Relaxed structures: Fm-3m ScSe(100) on Fd-3m ZnGa2O4(100)

5 cells of ScSe(100) on 2 of ZnGa2O4(100), with [031] along [001]; the film is strained by −3.5% and −3.5% in the plane and +1.0% along its normal. The learned potential PET-MAD placed the film on the substrate, for up to three pairs of terminations. DFT then relaxed up to 6 Å on each side of the interface, with the rest of the substrate held and the rest of the film rigid, and the same atoms of each slab alone.

The interface (36 Ga, 72 O, 25 Sc, 25 Se and 18 Zn atoms), relaxed in r2SCAN+rVV10:
176
Lattice="5.8848 5.8848 0 -5.8848 5.8848 0 0 0 46.08" pbc="T T F"
O 1.332 3.342 6.552
O 1.332 9.227 6.552
O -1.476 5.254 6.94
O 4.409 5.254 6.94
Ga -0.07 4.226 7.024
Ga -0.07 10.111 7.024
Zn 2.412 2.984 8.02
Zn 2.412 8.868 8.02
Ga -1.542 5.882 8.741
Ga 4.343 5.882 8.741
O -0.055 1.241 8.87
O -0.055 7.126 8.87
O 0.041 4.487 8.956
O -3.038 7.221 8.958
O 2.846 7.221 8.958
O 0.041 10.371 8.956
O -3.064 4.586 9.095
O 2.821 4.586 9.095
Ga -4.55 5.909 9.186
Ga 1.335 5.909 9.186
Zn -0.014 2.815 10.022
Zn -0.014 8.7 10.022
O -1.639 5.894 10.901
O 4.246 5.894 10.901
O -1.614 2.94 11.137
O 1.618 2.926 11.138
Ga -2.931 4.426 11.054
Ga 2.954 4.426 11.054
O -4.287 5.915 11.064
O 1.597 5.915 11.064
Ga -2.916 7.355 11.053
Ga 2.969 7.355 11.053
O -1.614 8.825 11.137
O 1.618 8.811 11.138
Zn -0.081 5.884 12.098
Zn 5.804 5.884 12.098
O -2.942 4.279 13.033
O 2.942 4.279 13.033
O -2.942 7.49 13.033
O 2.942 7.49 13.033
Ga -1.471 2.942 13.128
Ga 1.471 2.942 13.128
Ga -1.471 8.827 13.128
Ga 1.471 8.827 13.128
O 0 1.605 13.223
O 0 4.279 13.223
O 0 7.49 13.223
O 0 10.164 13.223
Zn -2.942 5.885 14.168
Zn 2.942 5.885 14.168
O -1.337 2.942 15.113
O 1.337 2.942 15.113
O -1.337 8.827 15.113
O 1.337 8.827 15.113
Ga 0 1.471 15.208
Ga 0 4.414 15.208
Ga 0 7.356 15.208
Ga 0 10.298 15.208
O -4.548 5.885 15.303
O -1.337 5.885 15.303
O 1.337 5.885 15.303
O 4.548 5.885 15.303
Zn -2.942 2.942 16.249
Zn 2.942 2.942 16.249
O 0 1.337 17.194
O 0 4.548 17.194
O 0 7.222 17.194
O 0 10.433 17.194
Ga -4.414 5.885 17.289
Ga -1.471 5.885 17.289
Ga 1.471 5.885 17.289
Ga 4.414 5.885 17.289
O -2.942 4.548 17.384
O 2.942 4.548 17.384
O -2.942 7.222 17.384
O 2.942 7.222 17.384
Zn 0 2.942 18.329
Zn 0 8.827 18.329
O -4.279 5.885 19.274
O -1.605 5.885 19.274
O 1.605 5.885 19.274
O 4.279 5.885 19.274
Ga -2.942 4.414 19.369
Ga 2.942 4.414 19.369
Ga -2.942 7.356 19.369
Ga 2.942 7.356 19.369
O -1.605 2.942 19.464
O 1.605 2.942 19.464
O -1.605 8.827 19.464
O 1.606 8.827 19.464
Zn -0.003 5.843 20.403
Zn 0.005 11.696 20.403
O 2.955 4.255 21.346
O 2.928 7.523 21.34
Ga 1.434 2.958 21.422
O -2.942 4.28 21.364
O -2.915 7.508 21.358
O -0.03 1.57 21.459
Ga -1.467 2.961 21.456
O -0.026 4.268 21.548
O 0.034 7.486 21.502
Ga -1.445 8.826 21.458
Ga 1.47 8.868 21.48
O -0.006 10.138 21.609
Zn 2.971 5.9 22.334
Zn -2.802 5.894 22.461
O 1.263 2.884 23.339
Ga -0.016 1.364 23.37
O -1.349 2.819 23.447
Ga 0.079 7.221 23.405
O -4.529 5.86 23.505
O -1.258 8.743 23.52
O 1.314 8.753 23.546
O 1.418 5.818 23.647
O -1.217 5.876 23.643
Ga -0.046 4.338 23.73
O 4.52 5.832 23.653
Ga 0.003 10.28 23.743
Zn 2.926 2.967 24.43
Zn 2.954 8.779 24.774
Ga 2.883 5.367 24.967
Ga -3.654 5.606 25.281
O -0.046 4.014 25.645
O -3.855 7.553 25.587
O 0.345 10.838 25.676
O 2.873 6.992 25.835
Sc 1.42 3.107 26.751
Sc -1.601 4.393 26.907
Sc 0.357 11.246 27.548
Sc 2.851 6.771 27.759
Se -0.635 1.997 28.147
Se 3.874 4.235 28.095
Se 0.54 5.479 28.242
Se -3.011 6.54 28.225
Se 1.692 9.08 28.193
Sc -0.705 7.812 28.485
Sc -0.66 1.958 30.934
Se 1.676 3.123 30.949
Sc 4.03 4.274 30.891
Se -5.394 5.486 30.891
Sc 0.49 5.502 30.94
Sc -3.001 6.651 30.907
Se 2.869 6.66 30.882
Sc 1.653 9.002 30.919
Se -1.851 4.286 30.956
Se -0.678 7.836 31.054
Se -0.677 1.948 33.706
Sc 1.677 3.125 33.706
Sc -1.854 4.302 33.706
Se 4.031 4.302 33.706
Sc -5.385 5.479 33.706
Se 0.5 5.479 33.706
Se -3.031 6.656 33.706
Sc 2.854 6.656 33.706
Sc -0.677 7.833 33.706
Se 1.677 9.01 33.706
Se 1.672 3.112 36.36
Se -1.859 4.289 36.36
Se -5.39 5.466 36.36
Se 2.849 6.643 36.36
Se -0.682 7.82 36.36
Sc -0.681 1.935 36.603
Sc 4.027 4.289 36.603
Sc 0.496 5.466 36.603
Sc -3.035 6.643 36.603
Sc 1.673 8.996 36.603
Sc 1.67 3.114 38.943
Sc -1.861 4.29 38.943
Sc -5.392 5.467 38.943
Sc 2.847 6.644 38.943
Sc -0.684 7.821 38.943
Se -0.684 1.935 39.41
Se 4.023 4.289 39.41
Se 0.492 5.466 39.41
Se -3.038 6.643 39.41
Se 1.669 8.997 39.41

The strained slab of Fm-3m ScSe(100) alone (25 Sc and 25 Se atoms), relaxed in r2SCAN+rVV10:
50
Lattice="5.8848 5.8848 0 -5.8848 5.8848 0 0 0 25.6" pbc="T T F"
Se -0.579 1.953 6.784
Se 4.129 4.307 6.784
Se 0.598 5.484 6.784
Se -2.933 6.661 6.784
Se 1.775 9.015 6.784
Sc 1.775 3.13 7.451
Sc -1.756 4.307 7.451
Sc -5.287 5.484 7.451
Sc 2.952 6.661 7.451
Sc -0.579 7.838 7.451
Sc -0.579 1.954 9.537
Sc 4.129 4.308 9.537
Sc 0.598 5.485 9.538
Sc -2.933 6.662 9.537
Sc 1.775 9.016 9.537
Se 1.775 3.131 10.114
Se -1.756 4.308 10.114
Se -5.287 5.485 10.114
Se 2.952 6.662 10.114
Se -0.579 7.839 10.114
Se -0.579 1.959 12.816
Sc 1.775 3.136 12.816
Sc -1.756 4.313 12.816
Se 4.129 4.313 12.816
Sc -5.287 5.49 12.816
Se 0.598 5.49 12.816
Se -2.933 6.667 12.816
Sc 2.952 6.667 12.816
Sc -0.579 7.844 12.816
Se 1.775 9.021 12.816
Se 1.77 3.123 15.47
Se -1.761 4.3 15.47
Se -5.292 5.477 15.47
Se 2.947 6.654 15.47
Se -0.584 7.831 15.47
Sc -0.583 1.946 15.713
Sc 4.125 4.3 15.713
Sc 0.594 5.477 15.713
Sc -2.936 6.654 15.713
Sc 1.771 9.008 15.713
Sc 1.768 3.124 18.053
Sc -1.763 4.301 18.053
Sc -5.294 5.478 18.053
Sc 2.945 6.655 18.053
Sc -0.586 7.832 18.053
Se -0.586 1.946 18.52
Se 4.122 4.3 18.52
Se 0.591 5.477 18.52
Se -2.94 6.654 18.52
Se 1.768 9.008 18.52

The interface (36 Ga, 72 O, 25 Sc, 25 Se and 18 Zn atoms), relaxed in r2SCAN+rVV10:
176
Lattice="5.8848 5.8848 0 -5.8848 5.8848 0 0 0 46.08" pbc="T T F"
O 1.43 2.676 6.609
O -1.661 3.878 6.629
O 1.43 8.561 6.609
O -1.661 9.763 6.629
Ga -0.043 3.439 6.972
Ga -0.043 9.323 6.972
Zn -2.963 2.997 7.665
Zn 2.922 2.997 7.665
O 0.058 4.543 8.718
O 0.058 10.428 8.718
O -0.057 1.24 8.767
O -0.057 7.125 8.767
Ga -1.454 5.833 8.915
Ga 4.431 5.833 8.915
O -2.935 7.192 8.891
O 2.95 7.193 8.891
O -2.989 4.616 8.973
O 2.896 4.616 8.973
Ga -4.465 5.943 8.97
Ga 1.42 5.943 8.97
Zn 0.006 2.873 9.896
Zn 0.006 8.758 9.896
Ga -2.958 4.418 10.946
Ga 2.927 4.418 10.946
O -4.28 5.912 10.903
O -1.612 5.873 10.875
O 1.605 5.912 10.903
O 4.273 5.873 10.875
Ga -2.921 7.365 10.928
Ga 2.963 7.365 10.928
O -1.606 2.945 11.022
O 1.61 2.937 11.025
O -1.606 8.83 11.022
O 1.61 8.822 11.025
Zn -0.013 5.886 12.011
Zn 5.872 5.886 12.011
O -2.942 4.279 12.923
O 2.942 4.279 12.923
O -2.942 7.49 12.923
O 2.942 7.49 12.923
Ga -1.471 2.942 13.018
Ga 1.471 2.942 13.018
Ga -1.471 8.827 13.018
Ga 1.471 8.827 13.018
O 0 1.605 13.113
O 0 4.279 13.113
O 0 7.49 13.113
O 0 10.164 13.113
Zn -2.942 5.885 14.058
Zn 2.942 5.885 14.058
O -1.337 2.942 15.003
O 1.337 2.942 15.003
O -1.337 8.827 15.003
O 1.337 8.827 15.003
Ga 0 1.471 15.098
Ga 0 4.414 15.098
Ga 0 7.356 15.098
Ga 0 10.298 15.098
O -4.548 5.885 15.193
O -1.337 5.885 15.193
O 1.337 5.885 15.193
O 4.548 5.885 15.193
Zn -2.942 2.942 16.139
Zn 2.942 2.942 16.139
O 0 1.337 17.084
O 0 4.548 17.084
O 0 7.222 17.084
O 0 10.433 17.084
Ga -4.414 5.885 17.179
Ga -1.471 5.885 17.179
Ga 1.471 5.885 17.179
Ga 4.414 5.885 17.179
O -2.942 4.548 17.274
O 2.942 4.548 17.274
O -2.942 7.222 17.274
O 2.942 7.222 17.274
Zn 0 2.942 18.219
Zn 0 8.827 18.219
O -4.279 5.885 19.165
O -1.605 5.885 19.165
O 1.605 5.885 19.165
O 4.279 5.885 19.165
Ga -2.942 4.414 19.26
Ga 2.942 4.414 19.26
Ga -2.942 7.356 19.26
Ga 2.942 7.356 19.26
O -1.605 2.942 19.355
O 1.605 2.942 19.355
O -1.605 8.827 19.355
O 1.606 8.827 19.355
Zn 0 0.034 20.304
Zn -0.001 5.859 20.26
Ga -1.454 2.92 21.34
O -2.914 4.274 21.261
O 2.944 4.263 21.251
O -2.92 7.469 21.271
O 2.942 7.487 21.255
Ga -1.478 8.809 21.323
Ga 1.482 8.829 21.306
O -0.014 10.122 21.335
O 0.021 1.63 21.447
Ga 1.488 2.921 21.357
O -0.001 4.29 21.431
O -0.012 7.453 21.401
Zn 2.997 5.868 22.422
Zn -2.932 5.865 22.467
Ga 0.042 7.313 23.31
O 1.282 8.819 23.268
Ga 0 10.377 23.258
O -1.276 2.961 23.36
O 1.368 3 23.355
Ga 0.04 4.431 23.351
O 4.611 5.866 23.449
O -1.264 8.792 23.37
Ga 0.027 1.387 23.503
O -4.571 5.823 23.454
O 1.333 5.872 23.56
O -1.253 5.877 23.767
Zn 2.945 8.702 24.3
Zn -2.883 8.857 24.491
O -3.113 4.239 25.647
Ga 1.657 5.667 25.635
O -3.128 7.263 25.633
O 2.215 7.482 25.62
O 3.261 4.494 25.69
Sc -1.936 5.753 25.818
Ga 0.902 1.366 26.036
Sc 2.086 8.834 27.031
Sc 4.065 4.175 27.403
Se -0.422 7.704 27.863
Se 0.654 11.092 28.05
Se 1.95 2.937 28.321
Se -1.66 4.129 28.256
Se 3.081 6.508 28.339
Sc 0.701 5.296 28.392
Sc -0.426 1.773 28.469
Sc -0.451 7.642 30.702
Sc -5.148 5.277 30.794
Sc -1.592 4.106 30.949
Sc 1.88 2.944 30.958
Se -2.793 6.464 31.003
Sc 3.087 6.451 30.998
Se 1.907 8.806 30.998
Se -1.609 9.985 30.979
Se -0.432 1.732 31.087
Se 0.72 5.312 31.056
Sc -0.434 1.75 33.759
Se 1.92 2.927 33.759
Se -1.611 4.104 33.759
Se -5.141 5.281 33.759
Sc 0.743 5.281 33.759
Sc -2.788 6.458 33.759
Se 3.097 6.458 33.759
Se -0.434 7.635 33.759
Sc 1.92 8.812 33.759
Sc -1.611 9.989 33.759
Se -0.439 1.737 36.413
Se 0.738 5.268 36.413
Se -2.793 6.445 36.413
Se 1.915 8.799 36.413
Se -1.616 9.976 36.413
Sc 1.916 2.914 36.656
Sc -1.615 4.091 36.656
Sc -5.145 5.268 36.656
Sc 3.093 6.445 36.656
Sc -0.438 7.622 36.656
Sc -0.441 1.739 38.996
Sc 0.736 5.269 38.996
Sc -2.795 6.446 38.996
Sc 1.913 8.8 38.996
Sc -1.618 9.977 38.996
Se 1.913 2.914 39.464
Se -1.618 4.091 39.464
Se -5.149 5.268 39.464
Se 3.09 6.445 39.464
Se -0.441 7.622 39.464
